Relaxed crystal structures

NaCoH4 (Cmcm), relaxed in r2SCAN:
{"group": "Cmcm", "cell": {"a": 3.148, "b": 12.2, "c": 4.952}, "sites": [["Na", "4c", 0, 0.3656, 0.25], ["Co", "4c", 0, 0.0866, 0.25], ["H", "4a", 0, 0, 0], ["H", "4c", 0, 0.6088, 0.25], ["H", "8f", 0, 0.1779, 0.0568]]}

InBH4 (Cmcm), relaxed in r2SCAN:
{"group": "Cmcm", "cell": {"a": 4.712, "b": 13.072, "c": 4.746}, "sites": [["In", "4c", 0, 0.3822, 0.25], ["B", "4c", 0, 0.1576, 0.25], ["H", "8f", 0, 0.2108, 0.0356], ["H", "8g", 0.2121, 0.1037, 0.25]]}

VCrH4 (P4/mmm), relaxed in r2SCAN:
{"group": "P4/mmm", "cell": {"a": 3.008, "c": 4.254}, "sites": [["V", "1a", 0, 0, 0], ["Cr", "1d", 0.5, 0.5, 0.5], ["H", "4i", 0, 0.5, 0.2488]]}

VCrH4 (P4/mmm), no spin, relaxed in r2SCAN:
{"group": "P4/mmm", "cell": {"a": 2.911, "c": 4.131}, "sites": [["V", "1a", 0, 0, 0], ["Cr", "1d", 0.5, 0.5, 0.5], ["H", "4i", 0, 0.5, 0.2621]]}

VMnH4 (P4/mmm), relaxed in r2SCAN:
{"group": "P4/mmm", "cell": {"a": 3.048, "c": 4.35}, "sites": [["V", "1a", 0, 0, 0], ["Mn", "1d", 0.5, 0.5, 0.5], ["H", "4i", 0, 0.5, 0.2393]]}

VMnH4 (R-3m), relaxed in r2SCAN:
{"group": "R-3m", "cell": {"a": 3.087, "c": 14.795}, "sites": [["V", "3a", 0, 0, 0], ["Mn", "3b", 0, 0, 0.5], ["H", "6c", 0, 0, 0.122], ["H", "6c", 0, 0, 0.369]]}

VMnH4 (I41/amd), relaxed in r2SCAN:
{"group": "I4_1/amd", "origin": 1, "cell": {"a": 4.318, "c": 8.712}, "sites": [["V", "4a", 0, 0, 0], ["Mn", "4b", 0, 0, 0.5], ["H", "16f", 0.2376, 0.25, 0.125]]}

LiAlH4 (Pban), relaxed in r2SCAN:
{"group": "Pban", "origin": 2, "cell": {"a": 4.682, "b": 5.154, "c": 4.403}, "sites": [["Li", "2a", 0.25, 0.25, 0], ["Al", "2c", 0.75, 0.25, 0.5], ["H", "8m", 0.0505, 0.5894, 0.2584]]}
